Relaxed structures: P63mc AlN(0001)B on P63/mmc MoS2(0001)

4 cells of AlN(0001)B on 4 of MoS2(0001), with [11-20] along [11-20]; the film is strained by +2.4% and +2.4% in the plane and −1.4% along its normal. The learned potential PET-MAD placed the film on the substrate, for up to three pairs of terminations. DFT then relaxed up to 6 Å on each side of the interface, with the rest of the substrate held and the rest of the film rigid, and the same atoms of each slab alone.

The interface (36 Al, 16 Mo, 36 N and 32 S atoms), relaxed in r2SCAN+rVV10:
120
Lattice="6.3495 0 0 -3.1748 5.4989 0 0 0 57.6" pbc="T T F"
S 1.586 0.918 6.664
S 4.761 0.918 6.664
S -0.001 3.667 6.664
S 3.174 3.667 6.664
Mo -0.002 1.833 8.219
Mo 3.173 1.833 8.219
Mo -1.59 4.583 8.219
Mo 1.585 4.583 8.219
S 1.585 0.918 9.775
S 4.76 0.918 9.775
S -0.002 3.668 9.775
S 3.173 3.668 9.775
S 0 1.833 12.825
S 3.175 1.833 12.825
S -1.587 4.582 12.825
S 1.587 4.582 12.825
Mo 1.587 0.916 14.38
Mo 4.762 0.916 14.38
Mo 0 3.666 14.38
Mo 3.175 3.666 14.38
S 0 1.833 15.936
S 3.175 1.833 15.936
S -1.587 4.582 15.936
S 1.587 4.582 15.936
S 1.587 0.916 19.026
S 4.762 0.916 19.026
S 0 3.666 19.026
S 3.175 3.666 19.026
Mo 0 1.833 20.581
Mo 3.175 1.833 20.581
Mo -1.587 4.582 20.581
Mo 1.587 4.582 20.581
S 1.587 0.916 22.137
S 4.762 0.916 22.137
S 0 3.666 22.137
S 3.175 3.666 22.137
S 3.14 0.007 25.184
S 6.315 0.001 25.195
S 1.558 2.759 25.195
S 4.722 2.76 25.195
Mo -0.034 1.84 26.725
Mo 3.141 1.815 26.751
Mo -1.6 4.602 26.751
Mo 1.531 4.602 26.751
S 3.14 0.007 28.317
S 6.314 0.001 28.295
S 1.557 2.76 28.295
S 4.722 2.759 28.295
Al -0.052 1.848 30.174
N 1.411 1.003 31.128
N 4.834 1.003 31.128
N -0.052 3.537 31.128
N 3.123 3.681 31.331
Al 3.122 0.015 31.497
Al 1.615 2.811 31.816
Al 4.63 2.811 31.816
Al 3.123 5.421 31.816
N 3.122 0.015 33.501
N 6.297 0.021 33.693
N 1.53 2.762 33.693
N 4.715 2.762 33.692
Al 1.544 0.927 34.178
Al 4.7 0.927 34.178
Al -0.053 3.692 34.178
Al 3.122 3.681 34.2
N 1.535 0.932 36.09
N 4.71 0.932 36.09
N -0.053 3.681 36.09
N 3.122 3.681 36.09
Al 3.122 0.015 36.637
Al 6.297 0.015 36.637
Al 1.535 2.764 36.637
Al 4.709 2.764 36.637
N 3.124 0.015 38.541
N 6.299 0.015 38.541
N 1.537 2.764 38.541
N 4.711 2.764 38.541
Al 1.537 0.932 39.087
Al 4.712 0.932 39.087
Al -0.051 3.682 39.087
Al 3.124 3.682 39.087
N 1.535 0.932 40.99
N 4.71 0.932 40.99
N -0.053 3.681 40.99
N 3.122 3.681 40.99
Al 3.122 0.015 41.537
Al 6.297 0.015 41.537
Al 1.535 2.764 41.537
Al 4.709 2.764 41.537
N 3.124 0.015 43.441
N 6.299 0.015 43.441
N 1.537 2.764 43.441
N 4.711 2.764 43.441
Al 1.537 0.932 43.987
Al 4.712 0.932 43.987
Al -0.051 3.682 43.987
Al 3.124 3.682 43.987
N 1.535 0.932 45.89
N 4.71 0.932 45.89
N -0.053 3.681 45.89
N 3.122 3.681 45.89
Al 3.122 0.015 46.437
Al 6.297 0.015 46.437
Al 1.535 2.764 46.437
Al 4.709 2.764 46.437
N 6.297 0.015 48.303
N 3.123 0.007 48.355
N 1.529 2.768 48.355
N 4.717 2.768 48.356
Al -0.052 3.681 48.799
Al 1.491 0.906 48.924
Al 4.754 0.905 48.927
Al 3.123 3.733 48.926
N 1.602 0.971 50.777
N 4.633 0.972 50.777
N 3.12 3.595 50.777
N -0.054 3.68 50.804
Al 3.118 0.046 50.979
Al 1.56 2.747 50.977
Al 4.68 2.746 50.977

The strained slab of P63mc AlN(0001)B alone (36 Al and 36 N atoms), relaxed in r2SCAN+rVV10:
72
Lattice="6.3495 0 0 -3.1748 5.4989 0 0 0 34.56" pbc="T T F"
Al -0.057 1.852 6.885
N 1.41 1.005 7.763
N 4.825 1.005 7.763
N -0.057 3.546 7.764
N 3.117 3.685 8
Al 3.118 0.019 8.147
Al 1.621 2.821 8.47
Al 4.614 2.821 8.47
Al 3.117 5.413 8.47
N 3.117 0.019 10.145
N 6.292 0.03 10.342
N 1.52 2.763 10.342
N 4.715 2.763 10.342
Al 1.537 0.932 10.838
Al 4.698 0.932 10.838
Al -0.057 3.693 10.838
Al 3.117 3.685 10.85
N 1.53 0.936 12.743
N 4.705 0.936 12.743
N -0.057 3.685 12.743
N 3.118 3.685 12.743
Al 3.117 0.019 13.29
Al 6.292 0.019 13.29
Al 1.53 2.768 13.29
Al 4.705 2.768 13.29
N 3.119 0.019 15.194
N 6.294 0.019 15.194
N 1.532 2.768 15.194
N 4.707 2.768 15.194
Al 1.532 0.936 15.74
Al 4.707 0.936 15.74
Al -0.055 3.686 15.74
Al 3.12 3.686 15.74
N 1.53 0.936 17.643
N 4.705 0.936 17.643
N -0.057 3.685 17.643
N 3.118 3.685 17.643
Al 3.117 0.019 18.191
Al 6.292 0.019 18.191
Al 1.53 2.768 18.191
Al 4.705 2.768 18.191
N 3.119 0.019 20.094
N 6.294 0.019 20.094
N 1.532 2.768 20.094
N 4.707 2.768 20.094
Al 1.532 0.936 20.64
Al 4.707 0.936 20.64
Al -0.055 3.686 20.64
Al 3.12 3.686 20.64
N 1.53 0.936 22.543
N 4.705 0.936 22.543
N -0.057 3.685 22.543
N 3.118 3.685 22.543
Al 3.117 0.019 23.09
Al 6.292 0.019 23.09
Al 1.53 2.768 23.09
Al 4.705 2.768 23.09
N 3.118 0.011 25.008
N 6.293 0.019 24.956
N 1.524 2.772 25.008
N 4.712 2.772 25.009
Al -0.057 3.685 25.452
Al 1.486 0.91 25.577
Al 4.749 0.909 25.58
Al 3.118 3.737 25.579
N 1.597 0.975 27.43
N 4.629 0.975 27.43
N 3.116 3.599 27.431
N -0.059 3.684 27.457
Al 3.113 0.05 27.632
Al 1.555 2.75 27.63
Al 4.675 2.75 27.63

The interface (36 Al, 16 Mo, 36 N and 32 S atoms), relaxed in r2SCAN+rVV10:
120
Lattice="6.3495 0 0 -3.1748 5.4989 0 0 0 60.48" pbc="T T F"
S 1.586 0.918 7.565
S 4.761 0.918 7.565
S -0.001 3.667 7.565
S 3.174 3.667 7.565
Mo -0.002 1.833 9.121
Mo 3.173 1.833 9.121
Mo -1.59 4.583 9.121
Mo 1.585 4.583 9.121
S 1.585 0.918 10.676
S 4.76 0.918 10.676
S -0.002 3.668 10.676
S 3.173 3.668 10.676
S 0 1.833 13.726
S 3.175 1.833 13.726
S -1.587 4.582 13.726
S 1.587 4.582 13.726
Mo 1.587 0.916 15.282
Mo 4.762 0.916 15.282
Mo 0 3.666 15.282
Mo 3.175 3.666 15.282
S 0 1.833 16.837
S 3.175 1.833 16.837
S -1.587 4.582 16.837
S 1.587 4.582 16.837
S 1.587 0.916 19.927
S 4.762 0.916 19.927
S 0 3.666 19.927
S 3.175 3.666 19.927
Mo 0 1.833 21.483
Mo 3.175 1.833 21.483
Mo -1.587 4.582 21.483
Mo 1.587 4.582 21.483
S 1.587 0.916 23.039
S 4.762 0.916 23.039
S 0 3.666 23.039
S 3.175 3.666 23.039
S -0.009 1.829 26.148
S 3.181 1.828 26.149
S -1.589 4.582 26.136
S 1.586 4.591 26.149
Mo 1.586 0.914 27.695
Mo 4.761 0.916 27.724
Mo -0.003 3.667 27.695
Mo 3.175 3.667 27.695
S -1.589 4.582 29.248
S 0.015 1.843 29.257
S 3.157 1.842 29.257
S 1.586 4.563 29.257
N -1.59 2.772 32.072
N -3.158 5.488 32.072
N -0.022 5.487 32.071
Al -0.206 1.716 32.512
Al 3.375 1.716 32.511
Al -1.59 4.583 32.465
Al 1.585 4.817 32.511
N 0.023 1.848 34.385
N 3.146 1.848 34.385
N -1.59 4.582 34.426
N 1.585 4.553 34.386
Al 1.585 2.749 34.947
Al -1.59 2.779 34.903
Al -3.151 5.484 34.902
Al -0.029 5.484 34.902
N 3.176 0.003 36.818
N 6.342 0.003 36.817
N 1.584 2.749 36.836
N 4.759 2.744 36.818
Al -0.003 1.833 37.368
Al 3.171 1.833 37.368
Al -1.591 4.582 37.368
Al 1.584 4.582 37.368
N -0.001 1.833 39.272
N 3.173 1.833 39.272
N -1.589 4.583 39.272
N 1.586 4.583 39.272
Al -0.001 0.001 39.818
Al 3.174 0.001 39.818
Al -1.588 2.75 39.818
Al 1.586 2.75 39.818
N 3.172 0.001 41.721
N 6.346 0.001 41.721
N 1.584 2.75 41.721
N 4.759 2.75 41.721
Al -0.003 1.833 42.268
Al 3.171 1.833 42.268
Al -1.591 4.582 42.268
Al 1.584 4.582 42.268
N -0.001 1.833 44.172
N 3.173 1.833 44.172
N -1.589 4.583 44.172
N 1.586 4.583 44.172
Al -0.001 0.001 44.719
Al 3.174 0.001 44.719
Al -1.588 2.75 44.719
Al 1.586 2.75 44.719
N 3.172 0.001 46.621
N 6.346 0.001 46.621
N 1.584 2.75 46.621
N 4.759 2.75 46.621
Al -0.003 1.833 47.169
Al 3.171 1.833 47.169
Al -1.591 4.582 47.169
Al 1.584 4.582 47.169
N 0.02 1.845 49.074
N 3.149 1.847 49.072
N -1.59 4.582 49.067
N 1.584 4.555 49.072
Al 3.199 0.017 49.559
Al 6.319 0.015 49.56
Al 4.76 2.719 49.56
Al 1.584 2.75 49.794
N -1.589 2.791 51.434
N -3.143 5.474 51.434
N -0.041 5.477 51.433
Al -1.592 4.582 51.572
N 1.584 2.749 51.857
Al -0.205 1.713 52.221
Al 3.374 1.715 52.219
Al 1.581 4.813 52.221
N 4.761 0.915 53.278

The strained slab of P63mc AlN(0001)B alone (36 Al and 36 N atoms), relaxed in r2SCAN+rVV10:
72
Lattice="6.3495 0 0 -3.1748 5.4989 0 0 0 34.56" pbc="T T F"
N -1.597 2.776 6.687
N -3.167 5.496 6.686
N -0.026 5.496 6.686
Al -0.216 1.721 7.139
Al 3.372 1.721 7.139
Al -1.597 4.59 7.08
Al 1.578 4.829 7.139
N 0.015 1.855 9.012
N 3.141 1.854 9.012
N -1.597 4.59 9.048
N 1.578 4.561 9.012
Al -1.597 2.788 9.53
Al -3.157 5.49 9.53
Al -0.036 5.49 9.53
Al 1.578 2.757 9.573
N 3.17 0.01 11.446
N 6.336 0.01 11.446
N 4.753 2.751 11.446
N 1.578 2.757 11.462
Al -0.009 1.84 11.994
Al 3.165 1.84 11.994
Al -1.597 4.59 11.994
Al 1.578 4.59 11.994
N -0.007 1.84 13.898
N 3.167 1.84 13.898
N -1.595 4.59 13.898
N 1.58 4.59 13.898
Al 3.168 0.008 14.444
Al 6.343 0.008 14.444
Al 1.58 2.758 14.444
Al 4.755 2.758 14.444
N 3.166 0.008 16.347
N 6.34 0.008 16.347
N 1.578 2.757 16.347
N 4.753 2.757 16.347
Al -0.009 1.84 16.894
Al 3.165 1.84 16.894
Al -1.597 4.59 16.894
Al 1.578 4.59 16.894
N -0.007 1.84 18.797
N 3.167 1.84 18.797
N -1.595 4.59 18.797
N 1.58 4.59 18.797
Al 3.168 0.008 19.344
Al 6.343 0.008 19.344
Al 1.58 2.758 19.344
Al 4.755 2.758 19.344
N 3.166 0.008 21.247
N 6.34 0.008 21.247
N 1.578 2.757 21.247
N 4.753 2.757 21.247
Al -0.009 1.84 21.794
Al 3.165 1.84 21.794
Al -1.597 4.59 21.794
Al 1.578 4.59 21.794
N 0.014 1.852 23.699
N 3.143 1.855 23.698
N -1.596 4.589 23.693
N 1.578 4.563 23.698
Al 3.193 0.024 24.185
Al 6.313 0.022 24.186
Al 4.754 2.726 24.186
Al 1.578 2.757 24.419
N -1.595 2.799 26.059
N -3.149 5.482 26.06
N -0.047 5.484 26.059
Al -1.598 4.589 26.198
N 1.578 2.757 26.483
Al -0.211 1.721 26.846
Al 3.369 1.723 26.845
Al 1.575 4.821 26.847
N 4.755 0.922 27.904
